Relaxed point defects in Na5AuO3 (Ibam)

Each is one defect in a periodic cell, named by the atoms that it adds and removes. Nearby atoms may have rearranged, and its site needn't be the most stable one. Unless it was free, the lattice is the bulk crystal's, which may come from another functional.

O in place of one Na atom (Au8Na39O25, charge -3), loosely relaxed in r2SCAN:
72
Lattice="2.7269 -5.4266 8.9026 -2.7269 -5.4266 -8.9026 10.9075 0 0" pbc="T T T"
Na -0.01 -5.506 -7.476
Na 5.36 -5.442 -7.412
O 4.089 -6.881 -5.961
O -1.298 -6.94 -5.949
Au 7.957 -5.632 -5.901
Au 2.667 -5.394 -5.938
O 1.216 -3.962 -5.888
O 6.375 -4.326 -5.694
Na 8.177 -8.079 -4.48
Na -0.095 -5.398 -4.502
Na 2.7 -2.803 -4.457
Na 2.729 -7.95 -4.438
Na 0.016 -8.219 -4.264
Na 5.27 -5.544 -4.299
O 6.73 -6.864 -2.97
Au 8.15 -5.352 -3.008
O 9.618 -3.907 -3.047
O 1.302 -6.844 -2.928
Au 2.694 -5.378 -2.911
O 4.121 -3.913 -2.913
Na 8.368 -8.005 -1.555
Na 8.062 -2.792 -1.577
Na 5.695 -8.183 -1.45
Na 3.08 -8.017 -1.513
Na -0.036 -5.305 -1.545
Na 5.469 -5.317 -1.47
Na 2.593 -2.858 -1.42
Na -0.116 -2.5 -1.403
Na 5.322 -2.516 -1.438
Na 0.375 -8.17 -0.824
O 9.64 -6.686 -0.381
O 2.234 -9.563 -0.273
O 4.488 -6.802 -0.059
O 1.153 -3.921 -0.062
Na 5.173 -10.614 -0.014
O 7.076 -9.343 -0.01
Na 8.027 -5.393 -0.004
O 6.518 -3.811 -0.01
O 3.843 -1.59 0.007
O 9.303 -1.491 -0.009
Na 2.696 -5.506 0.097
Na 0.137 -10.517 0.273
Na 8.874 -8.253 1.255
O 11.047 -8.552 1.417
Na 5.631 -8.146 1.436
Na 10.887 -6.18 1.443
Na 8.038 -2.791 1.399
Na 10.759 -2.785 1.411
Na 5.32 -2.521 1.441
Na 2.347 -8.221 1.544
Na 5.439 -5.343 1.479
Na 2.585 -2.859 1.474
Au 8.159 -5.483 2.944
Au 2.846 -5.275 3.043
O 9.578 -4.024 2.96
O 4.279 -3.822 3.009
O 6.652 -6.837 3.053
O 1.444 -6.657 3.199
Na 10.959 -8.4 3.619
Na 8.217 -2.776 4.338
Na 5.467 -5.351 4.449
Na 8.205 -8.099 4.461
Na 2.702 -7.958 4.539
Na 10.897 -5.486 4.505
O 6.816 -3.867 5.771
O 4.192 -6.863 5.947
Au 8.194 -5.353 5.913
O 12.129 -4.022 5.918
O 9.563 -6.836 5.984
Au 2.735 -5.391 6.032
Na 5.591 -5.608 7.266
Na 10.912 -5.41 7.502

O in place of one Na atom (Au8Na39O25, charge -2, atomic moments summing to 0.9 μB), relaxed in r2SCAN:
72
Lattice="2.7269 -5.4266 8.9026 -2.7269 -5.4266 -8.9026 10.9075 0 0" pbc="T T T"
Na 5.369 -5.446 -7.41
Na -0.193 -5.342 -7.433
O 4.091 -6.863 -5.966
O -1.362 -6.963 -5.914
Au 7.934 -5.649 -5.889
Au 2.654 -5.389 -5.949
O 1.231 -3.932 -5.9
O 6.448 -4.23 -5.722
Na 2.705 -7.938 -4.458
Na -0.083 -5.406 -4.521
Na 8.141 -8.096 -4.426
Na 2.707 -2.79 -4.433
Na -0.022 -8.221 -4.296
Na 5.301 -5.493 -4.327
O 9.606 -3.922 -3.105
O 1.27 -6.826 -2.953
Au 8.16 -5.377 -2.998
O 6.723 -6.852 -2.902
Au 2.677 -5.361 -2.92
O 4.113 -3.908 -2.896
Na 3.06 -7.928 -1.565
Na 8.007 -2.831 -1.581
Na 8.387 -7.985 -1.486
Na -0.055 -5.382 -1.548
Na -0.189 -2.608 -1.473
Na 5.69 -8.207 -1.414
Na 5.445 -5.349 -1.448
Na 2.548 -2.823 -1.404
Na 5.284 -2.521 -1.415
Na 0.338 -8.236 -0.933
O 2.106 -9.428 -0.322
O 9.771 -6.763 -0.169
Na 5.24 -10.638 0.032
O 7.144 -9.331 0.007
O 4.444 -6.862 0.003
Na 8.035 -5.482 0.02
O 1.087 -3.913 -0.026
O 6.502 -3.857 0
O 3.785 -1.513 0.018
O 9.274 -1.539 -0.046
Na 0.116 -0.022 0.026
Na 2.712 -5.443 0.053
Na 9.162 -8.329 1.31
Na 10.897 -5.567 1.425
Na 8.008 -2.813 1.388
Na 10.723 -2.681 1.433
Na 5.284 -2.52 1.44
O 0.55 -9.281 1.487
Na 2.598 -8.074 1.464
Na 5.777 -8.148 1.464
Na 5.418 -5.357 1.501
Na 2.555 -2.784 1.491
O 9.6 -4.034 2.929
O 1.37 -6.672 3.028
Au 8.136 -5.457 2.957
Au 2.784 -5.264 2.999
O 4.228 -3.827 3.011
O 6.627 -6.799 3.103
Na 11.089 -8.449 3.647
Na 8.204 -2.775 4.34
Na 8.206 -8.055 4.473
Na 2.72 -7.924 4.471
Na 10.889 -5.516 4.5
Na 5.424 -5.331 4.465
O 6.787 -3.854 5.805
Au 8.184 -5.331 5.93
O 12.122 -4.013 5.945
O 4.165 -6.851 5.968
O 9.541 -6.825 6.003
Au 2.706 -5.396 6
Na 5.587 -5.529 7.293
Na 10.879 -5.426 7.488

O in place of one Au atom (Au7Na40O25, charge -1), loosely relaxed in r2SCAN:
72
Lattice="2.7269 -5.4266 8.9026 -2.7269 -5.4266 -8.9026 10.9075 0 0" pbc="T T T"
Na 8.398 -5.624 -7.927
Na 0.148 -5.548 -7.438
Na 5.534 -5.328 -7.398
O -1.169 -6.975 -6.132
O 7.402 -4.69 -6.086
O 4.189 -6.895 -5.932
Au 2.748 -5.453 -5.944
O 1.302 -4.007 -5.929
O 6.34 -3.608 -5.882
Na 8.066 -7.576 -4.81
Na -0.138 -5.509 -4.612
Na 8.133 -2.968 -4.592
Na 2.696 -8.059 -4.459
Na 5.537 -5.333 -4.522
Na 2.711 -2.872 -4.468
O 1.316 -6.936 -2.957
O 6.736 -6.837 -3.016
Au 2.743 -5.472 -2.966
Au 8.169 -5.385 -2.982
O 4.174 -3.994 -2.971
O 9.606 -3.953 -2.978
Na 8.381 -8.018 -1.574
Na 5.645 -8.246 -1.454
Na 0.03 -5.481 -1.55
Na 5.462 -5.441 -1.478
Na 2.594 -2.895 -1.471
Na 8.066 -2.759 -1.451
Na 5.328 -2.633 -1.456
Na 0.179 -8.4 -1.384
Na 2.888 -8.093 -1.418
Na -0.114 -2.544 -1.402
O 1.097 -4.011 -0.063
O 7.125 -9.32 -0.043
O 4.397 -6.985 0.002
O 9.842 -6.948 -0.043
Na 2.709 -5.532 -0.02
Na 8.296 -5.327 -0.042
O 6.576 -3.914 -0.018
O 3.883 -1.575 -0.049
Na 5.569 -0.075 -0.029
O 1.659 -9.436 0.089
O 9.362 -1.511 0.093
Na 8.235 -7.864 1.324
Na 5.467 -5.448 1.448
Na 2.633 -2.922 1.385
Na 10.849 -2.759 1.425
Na 5.615 -8.299 1.459
Na 10.988 -8.343 1.468
Na 2.877 -8.1 1.468
Na 10.932 -5.519 1.458
Na 8.054 -2.784 1.455
Na 5.321 -2.642 1.454
Au 2.738 -5.504 2.939
O 4.195 -4.061 2.94
O 1.272 -6.934 2.955
O 6.689 -6.825 2.964
Au 8.157 -5.391 2.95
O 9.604 -3.95 2.952
Na 2.648 -2.899 4.363
Na 2.709 -8.054 4.486
Na 5.442 -5.445 4.466
Na 10.918 -5.344 4.501
Na 8.166 -2.821 4.484
Na 8.072 -7.842 4.569
O 4.217 -6.946 5.922
Au 2.784 -5.476 5.945
O 6.714 -3.96 5.934
O 9.626 -6.82 6.023
Au 8.177 -5.384 5.981
O 12.271 -4.016 5.966
Na 5.399 -5.498 7.495
Na 11.103 -5.393 7.53

O in place of one Au atom (Au7Na40O25, charge -3), loosely relaxed in r2SCAN:
72
Lattice="2.7269 -5.4266 8.9026 -2.7269 -5.4266 -8.9026 10.9075 0 0" pbc="T T T"
Na 2.712 -5.387 -8.782
Na -0.464 -5.573 -7.261
Na 5.857 -5.301 -7.188
O 8.143 -5.437 -6.831
O 4.161 -6.901 -5.94
Au 2.755 -5.416 -5.93
O 1.34 -3.945 -5.911
O -0.673 -7.191 -5.699
O 6.102 -3.645 -5.691
Na 8.154 -6.994 -5.206
Na 8.187 -3.876 -5.192
Na 2.627 -7.978 -4.489
Na 2.834 -2.852 -4.466
Na 0.171 -5.626 -4.425
Na 5.314 -5.219 -4.377
O 6.671 -6.795 -2.961
O 9.693 -4.107 -3.005
Au 8.189 -5.462 -2.929
Au 2.739 -5.397 -2.857
O 1.363 -6.894 -2.826
O 4.123 -3.91 -2.796
Na 7.99 -2.812 -1.677
Na 8.367 -8.073 -1.515
Na 2.935 -7.992 -1.47
Na 0.031 -5.485 -1.452
Na -0.144 -2.739 -1.482
Na 0.198 -8.272 -1.442
Na 5.639 -8.162 -1.409
Na 5.433 -5.371 -1.43
Na 2.571 -2.85 -1.362
Na 5.279 -2.53 -1.37
O 9.252 -1.667 -0.204
O 1.712 -9.31 -0.133
O 7.062 -9.253 -0.003
O 4.401 -6.93 0.035
O 9.816 -6.93 -0.031
Na 8.264 -5.3 0.01
O 1.087 -3.974 0.018
O 6.518 -3.894 -0.015
O 3.81 -1.526 0.032
Na 2.659 -5.544 0.056
Na 11.005 -8.476 1.349
Na 8.01 -2.715 1.348
Na 10.823 -2.412 1.33
Na 2.915 -8.167 1.408
Na 5.664 -8.222 1.538
Na 8.268 -7.891 1.481
Na 5.466 -5.409 1.455
Na 10.899 -5.443 1.526
Na 2.656 -2.963 1.518
Na 5.262 -2.596 1.519
O 1.292 -7.017 2.864
Au 2.756 -5.593 2.947
Au 8.154 -5.273 2.936
O 9.626 -3.857 2.863
O 6.662 -6.668 2.991
O 4.229 -4.168 2.973
Na 2.669 -8.127 4.439
Na 8.25 -2.734 4.433
Na 5.44 -5.422 4.489
Na 8.199 -7.653 4.618
Na 10.899 -5.441 4.573
Na 2.665 -3.202 4.6
O 4.262 -7.043 5.902
O 6.661 -3.811 5.856
Au 2.814 -5.629 6.027
Au 8.09 -5.221 6.044
O 9.498 -6.651 6.215
O 12.298 -4.205 6.244
Na 5.481 -5.445 7.522
Na 10.861 -5.439 7.626
Na 13.566 -5.419 8.821

O in place of one Au atom (Au7Na40O25, charge -2, atomic moments summing to 0.9 μB), loosely relaxed in r2SCAN:
72
Lattice="2.7269 -5.4266 8.9026 -2.7269 -5.4266 -8.9026 10.9075 0 0" pbc="T T T"
Na 2.74 -5.428 -8.829
Na 8.168 -5.433 -8.774
Na -0.254 -5.537 -7.309
Na 5.716 -5.342 -7.305
O 8.124 -5.409 -6.495
O -0.908 -7.172 -5.871
O 4.17 -6.872 -5.939
Au 2.739 -5.417 -5.934
O 1.294 -3.976 -5.909
O 6.35 -3.665 -5.896
Na 7.997 -7.174 -5.02
Na 8.351 -3.659 -5.017
Na 2.652 -8.009 -4.478
Na 0.05 -5.634 -4.483
Na 5.426 -5.218 -4.486
Na 2.799 -2.842 -4.454
O 6.69 -6.802 -2.984
O 9.667 -4.056 -2.982
O 1.335 -6.898 -2.888
Au 2.744 -5.418 -2.917
Au 8.175 -5.426 -2.909
O 4.158 -3.944 -2.897
Na 8.009 -2.78 -1.582
Na 8.361 -8.055 -1.539
Na 0.029 -5.461 -1.476
Na 5.435 -5.386 -1.459
Na 0.188 -8.289 -1.422
Na 5.629 -8.193 -1.427
Na 2.9 -8.025 -1.445
Na 2.581 -2.863 -1.405
Na -0.158 -2.677 -1.42
Na 5.278 -2.552 -1.414
O 9.276 -1.576 -0.073
O 1.669 -9.344 -0.038
O 7.071 -9.287 -0.017
O 4.388 -6.944 0.018
O 9.816 -6.918 -0.042
Na 2.67 -5.535 0.026
Na 8.259 -5.308 0.013
O 1.092 -3.968 0.005
O 6.53 -3.89 -0.02
O 3.811 -1.531 0.019
Na 10.925 -8.4 1.441
Na 2.881 -8.122 1.437
Na 8.231 -7.884 1.401
Na 8.031 -2.747 1.4
Na 5.622 -8.243 1.501
Na 5.461 -5.424 1.453
Na 10.904 -5.443 1.51
Na 2.675 -2.976 1.459
Na 5.294 -2.606 1.489
Na 10.884 -2.489 1.451
O 1.301 -6.998 2.919
O 9.596 -3.872 2.912
O 6.679 -6.74 2.984
Au 2.761 -5.564 2.957
Au 8.149 -5.314 2.952
O 4.215 -4.119 2.972
Na 2.72 -8.082 4.498
Na 8.273 -7.762 4.509
Na 5.441 -5.426 4.487
Na 2.621 -3.101 4.512
Na 8.182 -2.763 4.47
Na 10.908 -5.423 4.551
O 4.25 -6.993 5.937
O 6.659 -3.864 5.895
Au 2.801 -5.568 6.034
Au 8.098 -5.29 6.017
O 9.525 -6.707 6.15
O 12.288 -4.139 6.166
Na 5.462 -5.445 7.498
Na 10.903 -5.422 7.56

Na in place of one O atom (Au8Na41O23, charge +1), relaxed in r2SCAN:
72
Lattice="2.7269 -5.4266 8.9026 -2.7269 -5.4266 -8.9026 10.9075 0 0" pbc="T T T"
Na 5.336 -5.534 -7.377
Na 0.045 -5.438 -7.405
O 6.767 -4.027 -6.091
O -1.27 -6.95 -5.997
O 4.141 -6.947 -5.96
Au 2.725 -5.483 -5.979
Au 8.216 -5.472 -5.997
O 1.29 -4.015 -5.983
Na 0.084 -5.6 -4.549
Na 2.728 -2.904 -4.492
Na 8.183 -7.946 -4.412
Na 5.575 -5.498 -4.427
O 1.323 -6.977 -3.015
O 6.77 -6.894 -2.968
Au 2.742 -5.506 -3.006
Au 8.504 -5.136 -3.004
O 4.159 -4.04 -3.022
Na 0.215 -8.34 -1.559
Na 5.662 -8.295 -1.495
Na 2.904 -8.092 -1.503
Na 8.329 -7.976 -1.541
Na 5.513 -5.501 -1.53
Na 2.52 -2.974 -1.545
Na -0.367 -2.815 -1.522
Na 5.17 -2.667 -1.481
Na 0.094 -5.628 -1.424
Na 7.836 -2.771 -1.376
Na 0.991 -0.998 -0.18
O 1.519 -9.554 -0.057
Na 8.195 -5.468 -0.114
O 3.637 -1.538 -0.06
Na 5.412 -0.043 -0.058
O 7.183 -9.439 -0.036
O 9.866 -7.082 -0.032
O 4.352 -7.034 -0.04
Na 2.772 -5.428 -0.029
O 1.02 -3.912 -0.046
O 6.472 -3.937 -0.012
O 9.332 -1.483 -0.044
Na 9.982 -10.113 0.065
Na 5.643 -8.319 1.397
Na 11.149 -8.258 1.439
Na 2.891 -8.11 1.352
Na 8.323 -8.029 1.417
Na 5.45 -5.493 1.41
Na 10.87 -5.474 1.435
Na 2.536 -2.929 1.449
Na 7.968 -2.9 1.444
Na 5.213 -2.64 1.403
Na 10.647 -2.667 1.495
O 1.272 -6.916 2.928
O 6.706 -6.947 2.94
Au 2.718 -5.482 2.906
Au 8.146 -5.492 2.921
O 4.152 -4.034 2.918
O 9.574 -4.03 2.938
Na 10.8 -8.21 4.317
Na 2.768 -8.028 4.302
Na 8.141 -8.103 4.408
Na 5.411 -5.491 4.383
Na 10.892 -5.398 4.396
Na 2.714 -2.943 4.42
Na 5.467 -2.682 4.392
Na 8.194 -2.859 4.461
O 9.581 -6.933 5.876
Au 2.668 -5.52 5.942
Au 8.142 -5.493 5.887
O 6.716 -4.034 5.867
O 12.184 -4.022 5.94
O 4.073 -7.006 5.985
Na 10.805 -5.473 7.3
Na 5.54 -5.432 7.284

Na in place of one O atom (Au8Na41O23, charge +3), loosely relaxed in r2SCAN:
72
Lattice="2.7269 -5.4266 8.9026 -2.7269 -5.4266 -8.9026 10.9075 0 0" pbc="T T T"
Na 5.339 -5.555 -7.388
Na 0.122 -5.41 -7.443
O 6.807 -4.012 -6.095
O -1.267 -6.895 -6.013
Au 2.751 -5.485 -5.987
O 1.322 -4.017 -5.992
O 4.156 -6.955 -5.944
Au 8.299 -5.373 -5.947
Na 0.188 -5.631 -4.627
Na 8.178 -8.109 -4.489
Na 5.375 -5.501 -4.471
Na 2.753 -2.909 -4.477
Au 8.099 -5.483 -3.283
O 1.286 -6.953 -3.021
Au 2.713 -5.497 -2.994
O 4.154 -4.059 -2.999
O 6.714 -6.943 -2.869
Na 0.218 -8.352 -1.591
Na 2.908 -8.088 -1.5
Na 8.326 -8.038 -1.525
Na 5.417 -5.503 -1.473
Na 2.53 -2.949 -1.537
Na -0.254 -2.663 -1.473
Na 5.177 -2.667 -1.491
Na 5.634 -8.355 -1.414
Na 0.159 -5.654 -1.38
Na 7.852 -2.685 -1.303
O 9.834 -7.057 -0.089
Na 8.144 -5.526 -0.061
O 0.99 -3.913 -0.065
O 3.664 -1.541 -0.056
Na 0.947 -0.888 -0.07
Na 9.882 -10.016 0.012
O 1.491 -9.531 -0.023
O 7.226 -9.457 -0.027
O 4.357 -7.029 -0.027
Na 2.769 -5.418 -0.013
O 6.53 -3.948 -0.049
O 9.383 -1.44 0.014
Na 5.452 -0.076 -0.045
Na 2.894 -8.1 1.337
Na 5.656 -8.321 1.415
Na 11.154 -8.2 1.39
Na 8.319 -8.027 1.444
Na 5.456 -5.503 1.442
Na 2.548 -2.912 1.433
Na 5.234 -2.648 1.403
Na 10.857 -5.451 1.45
Na 7.984 -2.927 1.493
Na 10.662 -2.697 1.496
O 1.274 -6.887 2.902
Au 8.175 -5.503 2.944
Au 2.718 -5.446 2.893
O 4.155 -4.016 2.91
O 6.739 -6.95 2.95
O 9.593 -4.025 2.974
Na 10.766 -8.1 4.23
Na 2.871 -7.94 4.183
Na 8.138 -8.104 4.448
Na 5.428 -5.488 4.384
Na 10.921 -5.422 4.397
Na 2.724 -2.95 4.425
Na 5.451 -2.687 4.398
Na 8.154 -2.905 4.457
O 9.626 -6.958 5.884
Au 2.651 -5.54 5.934
Au 8.174 -5.507 5.902
O 6.749 -4.047 5.899
O 12.185 -4.028 5.941
O 4.054 -7.019 5.96
Na 10.805 -5.462 7.267
Na 5.536 -5.449 7.283

Na in place of one O atom (Au8Na41O23, charge +2, atomic moments summing to 0.6 μB), relaxed in r2SCAN:
72
Lattice="2.7269 -5.4266 8.9026 -2.7269 -5.4266 -8.9026 10.9075 0 0" pbc="T T T"
Na 5.33 -5.548 -7.381
Na 0.097 -5.425 -7.43
O 6.757 -4.033 -6.075
O -1.282 -6.938 -6.019
Au 2.737 -5.488 -5.98
Au 8.212 -5.461 -6
O 1.307 -4.02 -5.983
O 4.152 -6.951 -5.943
Na 0.107 -5.626 -4.608
Na 8.184 -8.037 -4.479
Na 5.473 -5.479 -4.463
Na 2.744 -2.907 -4.476
O 1.285 -6.954 -3.031
O 6.807 -6.86 -2.971
Au 2.711 -5.492 -2.998
Au 8.286 -5.335 -3.017
O 4.153 -4.053 -3
Na 0.229 -8.345 -1.575
Na 5.67 -8.315 -1.47
Na 2.911 -8.09 -1.5
Na 8.344 -8.015 -1.531
Na 5.459 -5.482 -1.497
Na 2.519 -2.941 -1.526
Na -0.278 -2.705 -1.487
Na 5.177 -2.662 -1.478
Na 0.108 -5.651 -1.4
Na 7.85 -2.752 -1.346
O 1.538 -9.515 -0.057
Na 8.177 -5.498 -0.056
O 0.997 -3.936 -0.062
O 3.661 -1.537 -0.056
Na 0.912 -0.863 -0.061
Na 5.438 -0.056 -0.057
Na 9.852 -10.017 0.018
O 7.216 -9.442 -0.041
O 9.848 -7.093 -0.047
O 4.38 -7.028 -0.048
Na 2.771 -5.431 -0.022
O 6.505 -3.944 -0.023
O 9.348 -1.458 -0.033
Na 2.908 -8.103 1.331
Na 5.659 -8.321 1.409
Na 11.164 -8.26 1.416
Na 5.459 -5.492 1.424
Na 10.866 -5.485 1.445
Na 2.538 -2.922 1.43
Na 5.223 -2.65 1.401
Na 8.322 -8.027 1.45
Na 7.982 -2.909 1.459
Na 10.654 -2.696 1.483
O 1.273 -6.914 2.917
O 6.721 -6.944 2.949
Au 2.715 -5.47 2.906
Au 8.163 -5.496 2.939
O 4.148 -4.03 2.915
O 9.589 -4.031 2.961
Na 2.841 -7.967 4.22
Na 10.783 -8.194 4.276
Na 8.135 -8.103 4.428
Na 5.424 -5.485 4.386
Na 10.916 -5.426 4.394
Na 2.713 -2.954 4.421
Na 8.175 -2.875 4.432
Na 5.451 -2.682 4.4
O 9.602 -6.959 5.874
Au 2.659 -5.531 5.945
Au 8.169 -5.497 5.893
O 6.754 -4.026 5.883
O 12.181 -4.03 5.946
O 4.064 -7.012 5.957
Na 10.795 -5.487 7.274
Na 5.535 -5.442 7.288

Au in place of one O atom (Au9Na40O23, charge +1), relaxed in r2SCAN:
72
Lattice="2.7269 -5.4266 8.9026 -2.7269 -5.4266 -8.9026 10.9075 0 0" pbc="T T T"
Na 5.303 -5.536 -7.295
Na 0.278 -5.697 -7.216
Au 8.255 -5.389 -6.022
O 6.758 -3.983 -6.047
O -1.227 -6.866 -5.908
O 4.172 -6.935 -5.879
Au 2.779 -5.447 -5.89
O 1.353 -3.987 -5.888
Na 2.737 -8.058 -4.467
Na 8.196 -7.999 -4.503
Na -0.006 -5.383 -4.396
Na 5.526 -5.448 -4.427
Na 8.196 -2.871 -4.426
Na 2.757 -2.803 -4.446
O 6.767 -6.898 -2.97
O 1.328 -6.84 -3.011
Au 2.764 -5.393 -2.972
Au 8.203 -5.434 -2.959
O 4.215 -3.972 -2.996
O 9.625 -3.957 -2.935
Na 0.012 -7.999 -1.664
Na 2.995 -7.96 -1.61
Na 8.295 -7.998 -1.49
Na 5.452 -5.473 -1.462
Na 0.007 -5.278 -1.455
Na 5.314 -2.666 -1.462
Na 5.659 -8.321 -1.449
Na 2.541 -2.88 -1.429
Na 8.004 -2.883 -1.443
Na -0.161 -2.391 -1.348
Na 9.689 -10.187 0.006
Au 1.423 -9.731 0.004
O 7.239 -9.41 -0.016
O 4.356 -7.039 0.004
O 9.841 -6.932 -0.007
Na 2.694 -5.48 0.01
Na 8.197 -5.433 -0.019
O 6.52 -3.985 -0.009
O 1.065 -3.871 0.005
O 3.875 -1.572 -0.004
O 9.1 -1.481 -0.001
Na 5.548 -0.07 -0.01
Na 5.661 -8.326 1.431
Na 8.296 -7.988 1.442
Na 5.452 -5.475 1.439
Na 2.544 -2.878 1.424
Na 8.004 -2.881 1.444
Na 5.315 -2.666 1.437
Na 10.737 -2.402 1.372
Na 10.908 -5.274 1.462
Na 2.99 -7.959 1.643
Na 10.916 -7.985 1.668
O 6.764 -6.886 2.924
Au 8.216 -5.433 2.931
O 1.332 -6.861 3.049
Au 2.755 -5.408 2.994
O 4.184 -3.964 2.962
O 9.641 -3.958 2.953
Na 8.195 -8.064 4.392
Na 5.479 -5.417 4.377
Na 10.957 -5.419 4.428
Na 2.742 -2.825 4.417
Na 8.213 -2.84 4.438
Na 2.744 -7.995 4.564
O 4.237 -6.853 5.919
O 9.623 -6.945 5.858
Au 8.223 -5.468 5.878
O 6.803 -3.998 5.898
Au 2.804 -5.379 6.016
O 12.218 -3.964 6.005
Na 5.734 -5.693 7.217
Na 10.767 -5.538 7.281

Au in place of one O atom (Au9Na40O23, charge +3), loosely relaxed in r2SCAN:
72
Lattice="2.7269 -5.4266 8.9026 -2.7269 -5.4266 -8.9026 10.9075 0 0" pbc="T T T"
Na 5.398 -5.521 -7.353
Na 0.195 -5.592 -7.294
O 6.831 -3.96 -6.163
Au 8.314 -5.375 -6.115
O -1.224 -6.864 -5.934
O 4.192 -6.882 -5.943
Au 2.775 -5.415 -5.933
O 1.321 -3.977 -5.937
Na 2.754 -8.005 -4.506
Na 8.185 -8.002 -4.527
Na 5.476 -5.399 -4.471
Na 2.758 -2.803 -4.459
Na 0.051 -5.386 -4.426
Na 8.189 -2.816 -4.424
O 6.742 -6.842 -3.058
Au 8.192 -5.404 -3.066
O 1.362 -6.833 -2.99
Au 2.781 -5.351 -2.98
O 9.634 -3.979 -2.984
O 4.225 -3.926 -2.983
Na 0.155 -8.109 -1.67
Na 3.062 -7.841 -1.668
Na 8.251 -7.881 -1.635
Na 0.067 -5.416 -1.468
Na 5.496 -5.415 -1.486
Na 8.018 -2.866 -1.476
Na -0.141 -2.686 -1.466
Na 5.662 -8.275 -1.441
Na 2.568 -2.843 -1.413
Na 5.322 -2.605 -1.443
O 7.203 -9.298 -0.015
O 9.927 -7.081 0
O 4.318 -7.03 0.02
Na 2.784 -5.391 0.005
Na 8.297 -5.432 -0.016
O 1.075 -3.951 0.011
O 6.596 -3.939 -0.015
O 3.844 -1.488 0.004
O 9.274 -1.494 0.003
Au 0.257 -0.297 -0.032
Na 5.555 -0.006 -0.006
Na 9.387 -9.282 0.082
Na 5.659 -8.301 1.43
Na 2.562 -2.839 1.419
Na 5.319 -2.613 1.446
Na 5.501 -5.429 1.457
Na 10.966 -5.382 1.503
Na 8.022 -2.876 1.478
Na 10.773 -2.659 1.461
Na 8.226 -7.848 1.601
Na 11.088 -8.052 1.685
Na 3.083 -7.824 1.723
O 6.734 -6.831 2.989
Au 8.206 -5.397 2.973
O 9.656 -3.967 2.972
O 4.189 -3.931 2.991
O 1.36 -6.838 3.085
Au 2.771 -5.364 3.088
Na 5.505 -5.383 4.423
Na 2.76 -2.776 4.426
Na 8.193 -2.814 4.449
Na 2.76 -8.027 4.544
Na 8.174 -7.972 4.499
Na 10.935 -5.398 4.471
O 4.233 -6.866 5.948
O 9.66 -6.876 5.925
Au 8.233 -5.413 5.942
O 6.781 -3.969 5.956
Au 2.857 -5.38 6.073
O 12.28 -3.962 6.075
Na 5.662 -5.594 7.287
Na 10.887 -5.502 7.345

Au in place of one O atom (Au9Na40O23, charge -1), loosely relaxed in r2SCAN:
72
Lattice="2.7269 -5.4266 8.9026 -2.7269 -5.4266 -8.9026 10.9075 0 0" pbc="T T T"
Na -0.009 -5.382 -7.505
Na 5.466 -5.436 -7.4
O 1.433 -3.96 -6.135
Au 2.823 -5.452 -6.035
O 6.773 -3.964 -5.993
O 4.184 -6.961 -5.944
O -1.255 -6.871 -5.89
Au 8.237 -5.389 -5.859
Na 0.327 -5.569 -4.714
Na 2.73 -8.045 -4.432
Na 8.111 -7.978 -4.408
Na 5.388 -5.601 -4.414
Na 2.745 -2.903 -4.429
Na 5.454 -2.712 -4.401
O 6.473 -7.227 -3.054
Au 9.869 -3.986 -3.092
O 1.31 -6.968 -2.97
Au 2.707 -5.466 -2.946
Au 7.732 -5.444 -2.857
O 4.135 -4.004 -2.934
Na 0.134 -8.284 -1.47
Na 2.885 -8.03 -1.474
Na 8.266 -8.007 -1.479
Na 2.547 -2.83 -1.505
Na 5.547 -8.358 -1.434
Na 5.376 -5.497 -1.429
Na 7.918 -2.768 -1.362
Na 5.261 -2.656 -1.434
Na 0.224 -5.556 -1.309
Na 0.016 -2.354 -1.24
Na 8.233 -5.363 -0.072
O 7.123 -9.378 0.013
O 1.632 -9.316 -0.009
O 4.364 -6.953 0.028
O 9.848 -6.962 0.009
Na 2.832 -5.334 0.038
O 3.786 -1.51 -0.002
Na 5.466 -0.033 -0.019
Na 10.791 -10.697 0.101
O 1.134 -3.879 0.088
O 6.481 -3.898 0.09
O 9.267 -1.488 0.072
Na 5.673 -8.243 1.41
Na 11.113 -8.206 1.445
Na 2.903 -8.014 1.384
Na 8.368 -8.039 1.422
Na 5.486 -5.435 1.493
Na 10.901 -5.392 1.466
Na 8.026 -2.86 1.472
Na 2.576 -2.761 1.468
Na 5.273 -2.588 1.468
Na 10.753 -2.571 1.539
O 1.286 -6.77 2.877
Au 8.205 -5.503 2.941
Au 2.715 -5.313 2.92
O 9.622 -4.027 2.923
O 6.756 -6.942 2.985
O 4.18 -3.906 2.987
Na 2.995 -7.757 4.19
Na 10.812 -8.073 4.297
Na 5.485 -5.429 4.44
Na 8.095 -2.999 4.403
Na 10.91 -5.354 4.476
Na 2.686 -2.836 4.504
O 9.606 -6.864 5.942
O 4.291 -6.739 5.91
O 6.651 -4.049 5.936
Au 8.131 -5.458 5.956
Au 2.762 -5.388 5.96
O 12.178 -3.983 5.956
Na 5.442 -5.412 7.436
Na 10.917 -5.416 7.435
